Relaxed structures from a DFT study of these cases:
- the reaction HfI2* + F* + HI(g) → HfI3* + HF(g) at a top Hf atom (originally bonded to 5 F and 1 O) on amorphous HfO2 with 6.7 F per nm²
- the reaction HfI3* + F* → Hf vacancy + HfFI3(g) at a top Hf atom (originally bonded to 5 F and 1 O) on amorphous HfO2 with 6.7 F per nm²
- the reaction Hf* + 4 F* → Hf vacancy + HfF4(g) at a top Hf atom (originally bonded to 5 F and 1 O) on amorphous HfO2 with 6.7 F per nm²
- the reaction Hf* + 4 F* + 3 HI(g) → Hf vacancy + HfFI3(g) + 3 HF(g) at a top Hf atom (originally bonded to 5 F and 1 O) on amorphous HfO2 with 6.7 F per nm²
- the reaction HfI2* + F* + SiI4(g) → HfI3* + SiFI3(g) at a top Hf atom (originally bonded to 5 F and 1 O) on amorphous HfO2 with 6.7 F per nm²
- the reaction Hf* + 4 F* + 3 SiI4(g) → Hf vacancy + HfFI3(g) + 3 SiFI3(g) at a top Hf atom (originally bonded to 5 F and 1 O) on amorphous HfO2 with 6.7 F per nm²
- a top Hf atom (originally bonded to 5 F and 1 O) carrying 2 I (the surface has 2 F fewer) on amorphous HfO2 with 6.7 F per nm²
- a top Hf atom (originally bonded to 5 F and 1 O) carrying 3 I (the surface has 3 F fewer) on amorphous HfO2 with 6.7 F per nm²

They can include metastable forms and reference structures, such as a clean host or a free molecule. Learned potentials proposed many of the starting structures, and made any amorphous part.

A slab (F5H6Hf28I3O55), relaxed in r2SCAN+rVV10 with the first 49 atoms held:
97
Lattice="11.0452 0 0 -0.3012 10.8186 0 0 0 32.5" pbc="T T F"
H 3.936 6.808 6
O 4.147 7.473 6.655
H 0.503 1.544 7.021
H 2.618 3.776 7.005
O 1.034 0.885 7.479
O 1.971 3.436 7.627
H 6.892 8.544 7.691
O 1.544 9.102 7.869
O 9.528 8.735 8.066
Hf 3.057 7.979 8.209
H 4.377 10.627 8.22
O 2.018 6.307 8.3
O 4.565 9.685 8.312
O 6.901 8.257 8.61
Hf -0.088 9.996 8.559
O 10.165 4.413 8.75
Hf 2.333 1.742 8.914
O 4.261 1.958 8.916
Hf 1.026 4.792 8.981
H 6.879 6.044 8.958
O 9.872 0.572 9.287
O 6.962 5.309 9.578
O 7.571 2.533 9.751
Hf 8.725 8.243 9.782
O 1.72 0.124 9.932
Hf 5.617 9.168 10.042
O 1.548 3.061 10.13
Hf 8.717 4.309 10.109
O 3.958 7.954 10.117
Hf 5.618 2.347 10.356
O 9.403 6.454 10.389
O 10.53 9.066 10.431
O 5.564 0.263 10.567
Hf 8.797 1.012 10.78
O 7.66 9.826 10.836
O 0.983 5.385 10.872
O 5.046 4.194 10.951
O 6.887 7.56 10.973
O 9.74 2.813 11.216
Hf 6.206 5.764 11.69
O 1.466 8.172 11.661
Hf 0.733 10.249 11.7
Hf -0.152 6.857 11.828
Hf 0.517 3.438 11.92
O 7.726 4.499 11.956
O 4.279 2.079 12.061
O 6.846 1.814 12.203
Hf 3.387 7.977 12.179
O 5.192 9.052 12.168
O 9.931 0.18 12.266
O 0.969 1.495 12.345
O 4.156 6.146 12.356
Hf 5.168 0.319 12.637
O 10.306 5.046 12.601
O 2.767 10.188 12.579
Hf 4.028 3.957 12.783
O 9.409 8.116 12.805
Hf 7.382 8.697 12.761
O 2.051 4.098 13.229
O 6.858 6.844 13.418
O 5.772 4.393 13.538
O 6.669 10.46 13.549
Hf 7.378 3.202 13.621
O 0.392 9.904 13.72
O 0.44 6.853 13.931
Hf 10.692 1.055 13.98
O -0.071 3.124 14.223
O 8.763 1.757 14.326
O 2.956 8.115 14.269
O 4.397 0.205 14.53
Hf 10.328 5.125 14.578
O 3.842 2.894 14.66
O 8.369 4.73 14.719
Hf 2.207 10.103 14.739
Hf 10.096 8.635 14.762
O 7.89 8.694 14.894
O 1.511 1.176 15.005
O 6.397 1.981 15.075
Hf 1.879 3.22 15.129
Hf 7.774 0.223 15.211
Hf 7.515 6.599 15.3
Hf 1.851 6.899 15.44
O 9.507 10.538 15.374
O 9.524 6.818 15.575
O 3.436 5.55 15.679
O 0.915 4.985 15.803
F 5.5 7.31 15.764
O 0.913 8.666 15.854
Hf 4.63 1.583 15.953
F 6.318 5.005 16.033
F 3.027 10.78 16.621
F 6.338 0.108 16.674
F 2.781 2.566 16.854
Hf 4.757 5.845 16.988
I 7.246 7.082 18.307
I 2.835 7.41 18.33
I 5.23 3.373 18.468

A slab (F5H6Hf28I3O55), relaxed in r2SCAN+rVV10 with the first 49 atoms held:
97
Lattice="11.0452 0 0 -0.3012 10.8186 0 0 0 32.5" pbc="T T F"
H 3.936 6.808 6
O 4.147 7.473 6.655
H 0.503 1.544 7.021
H 2.618 3.776 7.005
O 1.034 0.885 7.479
O 1.971 3.436 7.627
H 6.892 8.544 7.691
O 1.544 9.102 7.869
O 9.528 8.735 8.066
Hf 3.057 7.979 8.209
H 4.377 10.627 8.22
O 2.018 6.307 8.3
O 4.565 9.685 8.312
O 6.901 8.257 8.61
Hf -0.088 9.996 8.559
O 10.165 4.413 8.75
Hf 2.333 1.742 8.914
O 4.261 1.958 8.916
Hf 1.026 4.792 8.981
H 6.879 6.044 8.958
O 9.872 0.572 9.287
O 6.962 5.309 9.578
O 7.571 2.533 9.751
Hf 8.725 8.243 9.782
O 1.72 0.124 9.932
Hf 5.617 9.168 10.042
O 1.548 3.061 10.13
Hf 8.717 4.309 10.109
O 3.958 7.954 10.117
Hf 5.618 2.347 10.356
O 9.403 6.454 10.389
O 10.53 9.066 10.431
O 5.564 0.263 10.567
Hf 8.797 1.012 10.78
O 7.66 9.826 10.836
O 0.983 5.385 10.872
O 5.046 4.194 10.951
O 6.887 7.56 10.973
O 9.74 2.813 11.216
Hf 6.206 5.764 11.69
O 1.466 8.172 11.661
Hf 0.733 10.249 11.7
Hf -0.152 6.857 11.828
Hf 0.517 3.438 11.92
O 7.726 4.499 11.956
O 4.279 2.079 12.061
O 6.846 1.814 12.203
Hf 3.387 7.977 12.179
O 5.192 9.052 12.168
O 9.944 0.191 12.261
O 0.983 1.501 12.358
O 4.175 6.132 12.364
Hf 5.185 0.322 12.645
O 10.301 5.046 12.595
O 2.765 10.184 12.57
Hf 4.045 3.948 12.825
O 9.393 8.107 12.818
Hf 7.387 8.69 12.75
O 2.066 4.104 13.222
O 6.805 6.839 13.413
O 6.722 10.456 13.496
Hf 7.405 3.175 13.607
O 5.775 4.359 13.659
O 0.401 9.914 13.716
O 0.405 6.869 13.935
Hf 10.718 1.054 13.991
O -0.07 3.141 14.209
O 2.99 8.104 14.248
O 8.795 1.757 14.347
O 4.439 0.116 14.524
Hf 10.306 5.155 14.575
O 3.766 2.77 14.702
O 8.33 4.742 14.688
Hf 2.217 10.074 14.737
Hf 10.139 8.606 14.777
O 6.412 1.86 14.942
O 7.837 8.673 14.926
O 1.507 1.189 15.058
Hf 1.848 3.247 15.125
Hf 7.8 0.189 15.183
Hf 7.478 6.584 15.255
Hf 1.945 6.829 15.433
O 9.517 10.505 15.355
O 3.463 5.408 15.576
O 9.471 6.817 15.617
O 0.882 5.02 15.77
O 0.935 8.647 15.808
Hf 4.71 1.524 15.934
F 5.585 7.09 16.099
F 3.057 10.777 16.606
F 6.407 0.146 16.711
F 5.335 3.395 16.803
F 6.878 5.298 16.759
Hf 4.784 5.359 17.037
I 2.549 2.881 17.933
I 2.812 7.272 18.13
I 5.501 5.183 19.749

A slab (F5H6Hf28I3O55), relaxed in r2SCAN+rVV10 with the first 49 atoms held:
97
Lattice="11.0452 0 0 -0.3012 10.8186 0 0 0 32.5" pbc="T T F"
H 3.936 6.808 6
O 4.147 7.473 6.655
H 0.503 1.544 7.021
H 2.618 3.776 7.005
O 1.034 0.885 7.479
O 1.971 3.436 7.627
H 6.892 8.544 7.691
O 1.544 9.102 7.869
O 9.528 8.735 8.066
Hf 3.057 7.979 8.209
H 4.377 10.627 8.22
O 2.018 6.307 8.3
O 4.565 9.685 8.312
O 6.901 8.257 8.61
Hf -0.088 9.996 8.559
O 10.165 4.413 8.75
Hf 2.333 1.742 8.914
O 4.261 1.958 8.916
Hf 1.026 4.792 8.981
H 6.879 6.044 8.958
O 9.872 0.572 9.287
O 6.962 5.309 9.578
O 7.571 2.533 9.751
Hf 8.725 8.243 9.782
O 1.72 0.124 9.932
Hf 5.617 9.168 10.042
O 1.548 3.061 10.13
Hf 8.717 4.309 10.109
O 3.958 7.954 10.117
Hf 5.618 2.347 10.356
O 9.403 6.454 10.389
O 10.53 9.066 10.431
O 5.564 0.263 10.567
Hf 8.797 1.012 10.78
O 7.66 9.826 10.836
O 0.983 5.385 10.872
O 5.046 4.194 10.951
O 6.887 7.56 10.973
O 9.74 2.813 11.216
Hf 6.206 5.764 11.69
O 1.466 8.172 11.661
Hf 0.733 10.249 11.7
Hf -0.152 6.857 11.828
Hf 0.517 3.438 11.92
O 7.726 4.499 11.956
O 4.279 2.079 12.061
O 6.846 1.814 12.203
Hf 3.387 7.977 12.179
O 5.192 9.052 12.168
O 9.941 0.179 12.258
O 0.972 1.497 12.343
O 4.17 6.139 12.362
Hf 5.175 0.311 12.63
O 10.302 5.047 12.593
O 2.77 10.198 12.573
Hf 4.025 3.95 12.799
O 9.398 8.119 12.794
Hf 7.381 8.687 12.757
O 2.062 4.09 13.222
O 6.855 6.832 13.424
O 6.69 10.458 13.521
Hf 7.408 3.196 13.603
O 5.77 4.345 13.569
O 0.4 9.902 13.712
O 0.408 6.891 13.918
Hf 10.711 1.058 13.975
O -0.084 3.133 14.234
O 8.781 1.741 14.306
O 2.949 8.121 14.252
O 4.437 0.138 14.531
Hf 10.311 5.143 14.568
O 8.353 4.728 14.729
Hf 10.099 8.627 14.75
Hf 2.205 10.115 14.739
O 3.812 2.862 14.831
O 7.884 8.701 14.895
O 1.519 1.165 15.004
O 6.444 1.937 15.049
Hf 7.819 0.182 15.188
Hf 1.83 3.224 15.194
Hf 7.498 6.585 15.311
Hf 1.837 6.909 15.427
O 9.533 10.53 15.368
O 3.421 5.557 15.622
O 9.501 6.826 15.575
O 0.88 5.062 15.768
F 5.487 7.282 15.759
O 0.915 8.683 15.849
Hf 4.745 1.515 15.935
F 6.312 4.968 16.067
F 3.332 0.056 16.637
F 6.408 0.071 16.678
Hf 4.716 5.804 16.957
F 2.12 2.919 17.082
I 7.198 7.014 18.329
I 2.825 7.386 18.312
I 4.96 3.26 18.401

A slab (F5H6Hf28I3O55), relaxed in r2SCAN+rVV10 with the first 49 atoms held:
97
Lattice="11.0452 0 0 -0.3012 10.8186 0 0 0 32.5" pbc="T T F"
H 3.936 6.808 6
O 4.147 7.473 6.655
H 0.503 1.544 7.021
H 2.618 3.776 7.005
O 1.034 0.885 7.479
O 1.971 3.436 7.627
H 6.892 8.544 7.691
O 1.544 9.102 7.869
O 9.528 8.735 8.066
Hf 3.057 7.979 8.209
H 4.377 10.627 8.22
O 2.018 6.307 8.3
O 4.565 9.685 8.312
O 6.901 8.257 8.61
Hf -0.088 9.996 8.559
O 10.165 4.413 8.75
Hf 2.333 1.742 8.914
O 4.261 1.958 8.916
Hf 1.026 4.792 8.981
H 6.879 6.044 8.958
O 9.872 0.572 9.287
O 6.962 5.309 9.578
O 7.571 2.533 9.751
Hf 8.725 8.243 9.782
O 1.72 0.124 9.932
Hf 5.617 9.168 10.042
O 1.548 3.061 10.13
Hf 8.717 4.309 10.109
O 3.958 7.954 10.117
Hf 5.618 2.347 10.356
O 9.403 6.454 10.389
O 10.53 9.066 10.431
O 5.564 0.263 10.567
Hf 8.797 1.012 10.78
O 7.66 9.826 10.836
O 0.983 5.385 10.872
O 5.046 4.194 10.951
O 6.887 7.56 10.973
O 9.74 2.813 11.216
Hf 6.206 5.764 11.69
O 1.466 8.172 11.661
Hf 0.733 10.249 11.7
Hf -0.152 6.857 11.828
Hf 0.517 3.438 11.92
O 7.726 4.499 11.956
O 4.279 2.079 12.061
O 6.846 1.814 12.203
Hf 3.387 7.977 12.179
O 5.192 9.052 12.168
O 9.948 0.197 12.264
O 0.983 1.505 12.352
O 4.169 6.144 12.357
Hf 5.18 0.329 12.649
O 10.286 5.043 12.602
O 2.762 10.183 12.589
Hf 7.382 8.689 12.75
Hf 4.024 3.954 12.786
O 9.4 8.123 12.815
O 2.048 4.138 13.238
O 6.847 6.841 13.402
O 6.706 10.454 13.521
Hf 7.378 3.194 13.601
O 5.763 4.383 13.591
O 0.401 9.913 13.726
O 0.42 6.846 13.929
Hf 10.725 1.072 13.995
O -0.052 3.143 14.233
O 8.789 1.791 14.343
O 2.957 8.066 14.253
O 4.42 0.14 14.535
O 3.802 2.812 14.573
Hf 10.278 5.132 14.589
Hf 2.211 10.108 14.748
O 8.274 4.743 14.797
Hf 10.108 8.629 14.767
O 6.386 1.906 14.935
O 7.832 8.657 14.935
O 1.526 1.194 15.032
Hf 7.772 0.254 15.187
Hf 1.9 3.306 15.157
Hf 7.506 6.613 15.284
O 9.489 10.525 15.347
Hf 1.868 6.87 15.44
O 9.514 6.83 15.583
F 5.5 6.45 15.74
O 0.795 5.013 15.837
O 3.221 5.211 15.767
O 0.895 8.636 15.84
Hf 4.631 1.599 15.909
F 3.332 0.029 16.624
F 6.379 0.208 16.709
F 5.373 3.451 16.831
F 2.921 2.6 16.865
Hf 4.521 5.263 17.19
I 3.289 7.779 17.897
I 7.265 6.048 18.191
I 3.664 4.318 19.629
